Relaxed structures: P63/mmc RhTe(10-10) on Fd-3m Si(100)

2 cells of RhTe(10-10) on 3 of Si(100), with [1-210] along [011]; the film is strained by +1.2% and −4.1% in the plane and +2.1% along its normal. The learned potential PET-MAD placed the film on the substrate, for up to three pairs of terminations. DFT then relaxed up to 6 Å on each side of the interface, with the rest of the substrate held and the rest of the film rigid, and the same atoms of each slab alone.

The strained slab of P63/mmc RhTe(10-10) alone (16 Rh and 16 Te atoms), relaxed in r2SCAN+rVV10:
32
Lattice="3.8403 0 0 0 11.5209 0 0 0 26.88" pbc="T T F"
Te 3.838 2.896 7.035
Te 3.838 8.656 7.035
Rh 1.918 1.488 8.293
Rh 1.918 4.303 8.293
Rh 1.918 7.249 8.293
Rh 1.918 10.064 8.292
Te 3.838 0.016 9.315
Te 3.838 5.776 9.315
Te 1.918 2.896 10.506
Te 1.918 8.656 10.506
Rh 3.838 1.459 11.672
Rh 3.839 4.333 11.672
Rh 3.838 7.219 11.672
Rh 3.839 10.094 11.672
Te 1.918 0.016 12.887
Te 1.918 5.777 12.887
Te 3.839 2.896 13.985
Te 3.839 8.657 13.985
Rh 1.916 1.46 15.226
Rh 1.921 4.333 15.225
Rh 1.916 7.221 15.226
Rh 1.921 10.094 15.225
Te 3.838 0.017 16.385
Te 3.838 5.777 16.385
Te 1.916 2.894 17.586
Te 1.916 8.655 17.586
Rh 3.838 1.395 18.618
Rh 3.837 4.395 18.616
Rh 3.838 7.155 18.618
Rh 3.837 10.155 18.616
Te 1.917 0.013 19.921
Te 1.917 5.774 19.921
